Relaxed surfaces of La3AsS3 (R3c)

Miller indices refer to the conventional cell with roughly a = 12.6 Å, c = 7.7 Å. A slab's termination, or an adsorbate's site, needn't be the most stable one. Unless it was free, the lattice is the bulk crystal's, which may come from another functional.

A (02-21) slab (6 As, 18 La and 18 S atoms), relaxed in r2SCAN with the first 16 atoms held:
42
Lattice="8.8718 0 0 0.034 8.8717 0 0 0 28.9043" pbc="T T F"
S 5.119 3.801 12.213
S 8.257 5.061 12.256
La 2.249 4.427 12.698
As 1.546 1.54 13.124
S 2.918 7.283 13.171
La 4.436 1.117 13.817
La 0.048 7.77 13.795
S 6.056 7.331 14.431
S 7.294 1.592 14.474
La 6.671 4.458 14.916
As 3.781 3.766 15.342
S 0.657 5.116 15.389
La 1.134 2.244 16.013
La 3.369 6.658 16.035
S 0.717 8.254 16.648
S 3.821 0.642 16.692
S 3.725 1.127 7.989
La 6.258 0.148 8.44
As 6.093 6.108 8.64
S 7.144 2.811 8.877
La 4.373 3.629 9.271
La 8.859 5.349 9.469
S 2.822 6.064 10.091
S 1.547 2.98 10.168
La 2.333 0.141 10.365
As 8.364 8.179 10.723
S 5.1 0.608 11.105
La 7.791 2.16 11.527
La 5.585 6.638 11.496
La 6.669 0.015 16.964
As 6.087 6.025 17.547
S 7.304 2.822 17.612
La 0.092 5.487 18.263
La 4.45 3.463 18.392
S 2.926 6.128 18.989
La 2.238 0.021 19.074
S 1.498 2.8 19.079
S 4.996 0.798 19.867
As 8.406 8.014 20.024
La 5.701 6.858 20.249
La 7.641 1.984 20.259
S 6.114 4.2 20.853

A (11-20) slab (8 As, 24 La and 24 S atoms), relaxed in r2SCAN:
56
Lattice="7.6734 0 0 2.5053 14.5337 0 0 0 28.2235" pbc="T T F"
S 7.139 1.513 7.87
S 1.712 9.125 7.991
La 6.045 4.013 8.794
La 3.021 11.466 8.803
S 5.44 13.473 8.861
S 8.151 5.917 9.012
La 3 7.168 9.451
La 8.057 14.509 9.617
S 3.226 3.787 9.803
La 1.645 1.308 9.862
La 7.19 8.632 10.035
S 8.014 11.45 10.129
As 4.323 9.758 10.674
As 5.479 6.198 10.889
As 2.805 13.447 11.038
As 6.81 2.529 11.103
La 5.679 12.294 11.724
La 8.314 5.01 11.821
S 1.635 7.852 11.89
S 4.126 0.559 12.005
La 4.422 3.613 12.485
La 9.554 10.961 12.558
La 4.53 7.758 13.25
S 6.759 9.679 13.195
S 1.69 2.402 13.302
La 7.08 0.518 13.378
S 2.727 5.508 14.078
S 6.556 5.494 14.08
S 3.98 12.775 14.146
S 7.808 12.761 14.143
La 8.333 7.785 14.845
S 2.943 9.669 14.921
La 3.278 0.491 14.974
S 5.507 2.412 15.028
La 8.301 3.694 15.665
La 5.675 10.88 15.739
S 5.378 7.825 16.219
S 0.382 0.586 16.333
La 9.567 12.277 16.403
La 4.426 5.027 16.5
As 8.063 9.796 17.121
As 1.552 6.18 17.186
As 6.732 13.465 17.335
As 3.071 2.491 17.549
S 6.761 4.183 18.094
La 5.938 1.365 18.188
La 2.898 8.575 18.361
S 4.479 11.054 18.421
La 6.804 7.242 18.607
La 4.252 14.435 18.773
S 9.404 13.184 19.212
La 1.768 4.199 19.421
S 4.187 6.206 19.363
La 7.298 11.28 19.43
S 0.46 1.859 20.232
S 8.391 8.779 20.354

A (02-21) slab (6 As, 18 La and 18 S atoms), relaxed in r2SCAN with the first 17 atoms held:
42
Lattice="8.8718 0 0 0.034 8.8717 0 0 0 28.5217" pbc="T T F"
La 6.671 4.458 11.83
As 3.781 3.766 12.256
S 0.657 5.116 12.303
La 1.134 2.244 12.927
La 3.369 6.658 12.949
S 3.821 0.642 13.606
S 0.717 8.254 13.563
La 6.684 0.008 14.048
S 7.354 2.864 14.521
As 6.016 5.993 14.474
La 4.483 3.351 15.145
La 0.034 5.569 15.167
S 1.62 2.912 15.781
S 2.892 6.045 15.824
La 2.235 0.039 16.266
S 5.093 0.697 16.739
As 8.251 8.219 16.692
As 7.685 8.47 7.661
S 5.543 0.473 7.923
La 7.625 2.37 8.691
La 5.711 6.574 8.694
S 5.062 3.795 9.134
S 8.301 5.206 9.159
La 2.238 4.441 9.82
As 1.477 1.644 9.887
S 2.975 7.217 10.034
La 4.352 1.082 10.615
La 0.118 7.859 10.582
S 7.239 1.59 11.387
S 6.113 7.344 11.352
La 7.808 2.231 17.386
La 5.613 6.657 17.385
S 8.284 5.091 17.977
S 5.091 3.865 18.225
La 2.245 4.534 18.316
S 2.892 7.322 18.918
As 1.633 1.759 19.109
La 4.442 0.825 19.499
La 0.061 8.111 19.553
S 7.081 1.684 20.222
S 6.234 7.193 20.207
La 6.993 4.494 20.337

A (01-12) slab (6 As, 18 La and 18 S atoms), relaxed in r2SCAN with the first 18 atoms held:
42
Lattice="7.6734 0 0 0 12.5225 0 0 0 26.3839" pbc="T T F"
S 2.955 2.242 11.297
S 6.791 4.02 11.297
As 0.398 0 11.453
As 4.235 6.261 11.453
La 5.756 1.55 12.572
La 1.92 4.712 12.572
La 3.209 8.601 13.03
La 7.046 10.183 13.03
S 0.34 7.181 13.096
S 4.177 11.603 13.096
La 1.901 0.79 13.93
La 5.738 5.471 13.93
S 3.999 3.1 14.397
S 0.162 3.161 14.397
S 5.499 8.503 14.93
S 1.662 10.281 14.93
As 6.78 0 15.087
As 2.943 6.261 15.087
As 1.765 0.21 7.894
As 5.601 6.052 7.894
La 3.438 7.572 8.976
La 7.275 11.212 8.976
S 5.619 1.086 9.34
S 1.783 5.175 9.34
La 0.633 2.386 9.415
La 4.469 3.875 9.415
La 7.08 6.866 10.24
La 3.243 11.918 10.24
S 1.429 9.277 10.362
S 5.265 9.507 10.362
La 0.628 7.934 16.208
La 4.464 10.85 16.208
S 3.075 0.797 16.726
S 6.912 5.464 16.726
La 5.623 2.57 16.783
La 1.786 3.691 16.783
La 4.538 7.05 17.497
La 0.702 11.734 17.497
S 2.668 9.193 17.899
S 6.505 9.591 17.899
S 0.094 1.859 18.313
S 3.931 4.403 18.313

A (31-42) slab (10 As, 30 La and 30 S atoms), relaxed in r2SCAN with the first 29 atoms held:
70
Lattice="7.6734 0 0 2.5053 19.1844 0 0 0 28.8916" pbc="T T F"
La 3.154 10.104 12.031
As 6.78 1.904 12.188
As 8.032 11.496 12.188
S 2.885 3.748 12.563
La 9.551 18.003 12.618
S 8.044 6.001 12.759
La 1.862 13.887 13.206
S 1.662 0.322 13.784
La 5.714 16.97 13.816
S 4.138 12.14 13.956
La 4.464 1.739 14.092
La 3.172 6.515 14.115
S 1.415 8.91 14.132
S 5.251 8.95 14.086
La 0.609 3.264 14.402
As 5.488 4.656 14.559
As 6.74 14.249 14.559
S 2.846 16.093 14.935
La 7.006 11.163 14.989
S 8.004 18.346 15.131
La 6.991 7.048 15.577
La 3.169 10.131 16.188
S 9.297 12.667 16.156
S 1.593 5.301 16.328
S 2.707 2.11 16.458
S 6.543 2.07 16.504
La 4.425 14.084 16.464
La 3.133 18.86 16.487
La 8.243 15.609 16.774
S 7.72 17.763 8.142
S 6.851 14.141 9.041
La 8.105 11.442 9.31
La 5.852 1.079 9.371
S 3.961 3.293 9.404
La 9.338 15.632 9.445
S 7.802 3.718 9.476
As 3.104 18.411 9.715
As 1.396 8.654 9.76
La 5.732 16.962 9.784
La 2.004 5.717 10.258
S 5.447 10.663 10.293
S 2.702 13 10.321
La 1.862 1.731 10.78
La 5.722 4.535 11.387
S 4.296 7.058 11.436
S 6.694 19.046 11.539
La 5.603 13.31 11.575
La 6.942 8.636 11.743
S 3.899 15.755 11.793
S 7.776 15.859 11.802
As 4.192 7.42 16.922
As 5.439 16.968 16.964
S 7.958 9.265 17.31
La 4.601 4.487 17.372
S 5.446 11.45 17.43
La 4.42 0.159 17.835
La 1.015 3.192 18.51
S 9.191 17.656 18.547
S 6.887 5.861 18.711
La 1.855 7.18 18.731
La 8.31 11.925 18.827
S 2.668 14.224 19.033
S 6.406 14.308 18.977
La 5.71 8.697 19.093
As 1.939 0.464 19.449
As 2.962 9.962 19.512
La 4.087 16.765 19.528
S 2.95 4.76 19.678
La 4.619 12.332 20.029
S 6.723 10.703 20.81

A (10-10) slab (6 As, 18 La and 18 S atoms), relaxed in r2SCAN with the first 16 atoms held:
42
Lattice="7.7126 0 0 0 12.5225 0 0 0 26.4848" pbc="T T F"
S 1.663 0.919 11.435
S 5.52 11.603 11.435
S 6.805 3.1 11.703
S 2.949 9.422 11.703
La 4.497 1.55 12.747
La 0.64 10.973 12.747
La 5.782 5.471 13.185
La 1.926 7.051 13.185
S 2.949 4.02 13.295
S 6.805 8.503 13.295
La 0.64 2.34 14.116
La 4.497 10.183 14.116
As 2.667 0 14.554
As 6.523 0 14.554
S 0.378 5.342 15.05
S 4.234 7.181 15.05
S 3.192 5.228 7.992
S 0.152 2.928 8.239
S 4.352 9.564 8.306
La 2.36 7.665 9.06
La 5.684 4.525 9.155
S 0.535 10.546 9.528
S 4.346 1.903 9.613
La 7.06 0.789 9.692
La 3.183 11.634 9.7
La 1.957 3.877 10.247
La 5.954 8.74 10.501
As 0.134 6.346 10.6
As 4.078 6.337 11.03
S 5.541 3.161 15.366
S 1.65 9.421 15.578
La 3.161 4.762 16.348
La 7.053 7.707 16.415
La 4.545 0.829 16.739
La 0.482 11.959 16.797
S 1.872 2.228 16.95
S 5.512 10.262 16.995
La 7.207 3.945 17.75
La 3.395 8.238 17.717
As 5.227 6.011 18.151
As 1.338 6.346 18.177
S 6.633 1.145 18.468

A (13-41) slab (16 As, 48 La and 48 S atoms), relaxed in r2SCAN with the first 50 atoms held:
112
Lattice="14.7071 0 0 5.2696 16.943 0 0 0 26.849" pbc="T T F"
La 5.696 0.533 11.401
La 3.001 3.712 11.414
La 8.33 9.005 11.401
La 5.636 12.184 11.414
S 11.648 1.631 11.489
S 14.283 10.102 11.489
S 8.221 6.046 11.642
S 10.856 14.518 11.642
S 15.523 6.017 11.655
S 18.157 14.489 11.655
La 9.007 2.962 11.768
S 11.426 4.986 11.846
La 11.642 11.433 11.768
S 14.061 13.458 11.846
S 2.781 0.788 11.887
S 5.416 9.259 11.887
As 6.056 3.448 12.023
As 8.691 11.92 12.023
La 14.37 0.091 12.093
La 12.992 7.505 12.108
La 17.005 8.562 12.093
La 15.627 15.977 12.108
S 15.014 2.889 12.835
S 17.649 11.361 12.835
La 5.665 6.342 13.141
La 8.3 14.813 13.141
As 8.078 0.479 13.425
As 10.713 8.95 13.425
La 12.375 3.066 14.203
La 9.68 6.244 14.216
La 15.01 11.537 14.203
La 12.315 14.716 14.216
S 3.621 4.163 14.291
S 6.255 12.635 14.291
S 12.266 0.107 14.444
S 14.9 8.579 14.444
S 4.86 0.078 14.458
S 7.495 8.55 14.458
La 15.687 5.494 14.57
S 3.398 7.519 14.648
La 18.322 13.966 14.57
S 6.033 15.99 14.648
S 9.46 3.32 14.689
S 12.095 11.792 14.689
As 12.735 5.981 14.826
As 15.37 14.452 14.826
La 2.329 1.566 14.911
La 6.343 2.623 14.896
La 4.964 10.038 14.911
La 8.977 11.094 14.896
As 11.207 3.826 7.868
S 7.518 7.359 8.658
S 10.21 15.806 8.662
La 10.879 1.027 8.8
S 9.108 3.526 8.833
La 13.477 9.519 8.831
La 16.208 6.375 8.88
S 11.984 12.066 8.863
La 18.854 14.807 8.87
La 2.474 0.606 9.049
As 13.93 0.753 9.026
S 1.405 3.553 8.965
S 13.338 6.629 9.048
La 5.124 9.076 9.042
As 16.506 9.319 8.968
S 4.072 11.993 8.986
S 15.907 14.879 8.955
S 4.635 2.42 9.242
S 7.289 10.903 9.25
La 6.371 4.812 9.427
La 10.251 6.215 9.387
La 9.044 13.25 9.421
La 12.843 14.697 9.428
S 8.413 0.382 10.138
S 11.026 8.899 10.125
La 13.546 3.682 10.189
La 16.308 12.147 10.345
As 4.082 6.439 10.364
As 6.743 14.88 10.375
S 7.007 5.432 15.513
S 9.634 13.936 15.828
La 9.664 0.489 16.113
La 12.304 8.812 16.117
As 14.752 2.928 16.318
As 17.356 11.457 16.257
La 6.913 14.211 16.763
La 13.492 0.261 17.126
S 4.273 2.656 17.101
La 4.603 5.753 17.085
S 10.247 6.629 17.1
La 16.251 8.661 17.056
S 6.941 11.285 17.22
S 12.793 15.049 17.24
S 11.489 2.711 17.262
S 14.171 11.168 17.27
La 10.375 16.788 17.287
S 7.418 1.661 17.393
S 10.128 10.19 17.438
La 11.72 12.458 17.396
S 16.414 5.683 17.548
La 7.72 8.188 17.513
S 18.875 14.233 17.513
La 8.752 4.232 17.576
La 13.028 5.192 17.557
La 15.755 13.743 17.552
As 4.573 8.665 17.81
As 7.342 16.929 17.966
S 13.77 7.779 18.256
S 16.324 16.341 18.308
La 1.974 2.898 18.441
La 4.533 11.415 18.437
As 6.839 5.838 19

A (21-31) slab (12 As, 36 La and 36 S atoms), relaxed in r2SCAN with the first 36 atoms held:
84
Lattice="7.6734 0 0 -0.0787 25.1412 0 0 0 26.5195" pbc="T T F"
S 0.37 6.311 11.228
S 4.138 12.565 11.245
S 0.331 18.881 11.228
S 4.098 25.136 11.245
As 6.78 2.179 11.44
As 6.74 14.75 11.44
S 2.885 4.061 11.46
S 2.846 16.632 11.46
S 1.415 9.426 12.027
S 5.251 9.456 11.974
S 1.375 21.997 12.027
S 5.212 22.027 11.974
La 7.006 11.801 12.444
La 6.967 24.371 12.444
La 3.172 7.071 12.463
La 3.133 19.642 12.463
As 5.488 5.33 13.249
As 5.448 17.9 13.249
S 1.662 0.927 13.305
La 4.464 2.377 13.34
S 1.623 13.497 13.305
La 4.425 14.947 13.34
La 0.609 3.933 13.358
La 0.57 16.503 13.358
La 6.991 7.87 13.798
La 3.169 11.013 13.816
La 6.951 20.441 13.798
La 3.13 23.584 13.816
S 5.499 0.041 14.847
S 5.46 12.612 14.847
S 1.593 6.296 14.865
S 1.554 18.867 14.865
As 4.196 8.48 15.059
S 0.301 10.363 15.08
As 4.156 21.051 15.059
S 0.262 22.933 15.08
As 1.351 20.691 7.953
S 5.188 10.639 8.098
S 0.06 15.916 8.444
S 3.855 3.028 8.489
S 0.018 3.372 8.453
S 3.913 15.53 8.466
La 5.827 13.446 8.852
La 1.975 17.991 8.871
La 5.885 1.073 8.975
La 2.048 5.146 9.036
As 0.57 11.635 9.446
As 0.28 24.218 9.41
S 4.095 7.151 9.54
S 4.341 19.708 9.632
La 6.818 9.031 9.708
La 2.868 22.42 9.651
La 6.954 21.147 9.814
La 3.158 10.284 9.888
La 1.825 14.281 10.182
La 5.682 17.172 10.186
La 1.866 1.514 10.263
La 5.726 4.726 10.297
S 6.687 3.009 15.495
S 2.806 15.857 15.515
S 2.697 3.073 15.896
S 6.556 15.853 15.958
La 0.797 0.569 16.114
La 4.614 18.232 16.115
La 4.396 5.617 16.345
La 0.632 13.334 16.428
S 6.8 7.405 16.91
La 1.823 8.685 16.874
La 5.679 10.291 16.922
La 1.837 21.189 16.915
As 2.951 11.429 16.995
La 5.66 22.779 16.965
S 6.858 20.01 17.052
As 2.993 24.119 17.108
La 4.859 1.625 17.366
La 0.439 4.916 17.353
La 4.352 14.035 17.427
La 1.05 17.22 17.444
S 2.574 6.408 18.327
S 3.01 19.093 18.263
S 6.765 25.04 18.257
S 6.508 12.436 18.367
S 5.671 4.107 18.466
As 1.88 14.832 18.678

A (11-23) slab (10 As, 30 La and 30 S atoms), relaxed in r2SCAN with the first 29 atoms held:
70
Lattice="7.6734 0 0 -2.5447 19.132 0 0 0 28.9923" pbc="T T F"
La 0.664 15.195 12.191
S 1.454 9.535 12.488
S 5.291 9.595 12.499
La 3.193 11.952 12.479
La 4.501 16.748 12.491
As 4.235 6.36 12.576
La 5.756 1.522 12.78
S 1.632 18.13 12.825
La 1.92 4.626 13.38
As 0.398 12.507 13.766
La 1.901 0.518 13.968
S 2.955 14.738 14.038
S 0.34 6.951 14.364
S -0.882 16.484 14.375
La 3.209 8.358 14.569
S 3.999 2.698 14.866
S 0.162 2.757 14.878
La 5.738 5.114 14.858
La -0.628 9.911 14.869
As 4.235 18.655 14.955
S 4.177 11.293 15.204
La 5.756 13.817 15.158
La 1.92 16.921 15.758
As 2.943 5.67 16.144
La 1.901 12.813 16.347
S 5.499 7.901 16.416
S 2.885 0.114 16.742
S 1.662 9.646 16.754
La 5.753 1.52 16.947
As 1.697 1.096 8.01
La 4.671 18.533 8.864
As 5.618 6.909 9.107
La 4.246 14.162 9.497
S 5.586 1.706 9.636
S 4.584 11.347 9.683
La 0.613 2.957 9.903
S -1.299 16.424 9.993
S 2.746 16.597 9.998
La 0.631 18.901 10.111
La 4.415 4.479 10.164
As 1.596 13.144 10.245
S 1.785 5.743 10.358
La 3.599 8.419 10.403
La -0.62 11.48 11.112
As 0.416 0.252 11.51
La -0.549 7.128 11.561
S 2.915 2.427 11.714
S 6.756 4.225 12.08
S 5.486 13.834 12.059
La 1.868 3.015 17.134
S 0.126 14.996 17.191
S 3.923 15.009 17.252
As -0.891 11.745 17.428
La -2.066 17.476 17.373
La 0.608 7.105 17.531
S 6.888 4.604 17.615
La 4.451 9.914 18.126
S 0.41 1.063 18.679
La 4.559 5.965 18.651
As 2.807 17.925 18.69
S 3.941 2.943 19.052
S 3.162 12.301 19.16
La 5.798 13.836 19.213
S 2.685 7.962 19.477
La 1.715 15.265 19.505
La 2.97 0.201 19.601
S 6.514 8.376 19.563
La 0.752 10.535 19.578
S -0.734 16.693 19.966
S 0.162 13.038 20.827

A (12-32) slab (8 As, 24 La and 24 S atoms), relaxed in r2SCAN with the first 22 atoms held:
56
Lattice="8.8718 0 0 4.4019 14.0113 0 0 0 26.1283" pbc="T T F"
La 9.973 10.511 10.983
S 0.649 1.825 11.092
S 7.286 8.776 11.12
La 4.422 8.035 11.338
S 10.45 13.433 11.3
La 2.235 4.54 11.352
S 8.249 4.783 12.125
La 3.336 0.679 12.401
S 3.753 10.594 12.691
La 6.623 10.859 13.437
S 5.988 1.999 13.488
La 8.872 7.362 13.452
As 2.89 6.571 13.637
As 5.091 13.577 13.637
La 5.537 4.915 13.792
S 2.85 3.18 13.928
S 9.487 10.24 13.901
La 8.858 2.439 14.147
S 6.014 7.837 14.109
La 11.073 12.956 14.16
S 8.215 13.199 14.934
La 3.302 9.095 15.21
As 9.321 10.277 7.915
S 6.233 13.251 7.852
As 7.357 3.826 8.011
La 11.29 8.18 8.036
La 4.637 4.662 8.08
S 5.299 7.504 8.147
La 0.889 2 8.247
S 1.786 5.131 8.328
S 7.394 0.42 8.499
La 6.507 10.295 8.61
La 9.002 13.418 8.643
S 3.701 10.304 9.413
S 3.794 2.11 9.52
La 7.866 6.284 9.585
La 6.634 2.397 10.589
La 4.398 12.954 10.565
S 10.451 7.549 10.66
As 7.347 12.176 10.85
As 5.134 5.177 10.87
S 8.166 5.063 15.465
S 6.12 10.417 16.313
La 4.156 1.602 16.379
La 2.283 5.481 16.354
As 7.17 0.953 16.51
As 9.438 8.08 16.577
S 11.655 11.577 16.578
La 5.301 13.218 16.697
S 5.111 4.35 16.821
La 6.587 7.373 16.798
La 8.856 11.102 16.851
S 1.45 2.629 17.034
S 3.932 7.521 17.467
La 7.682 3.363 17.663
S 7.724 13.459 18.161
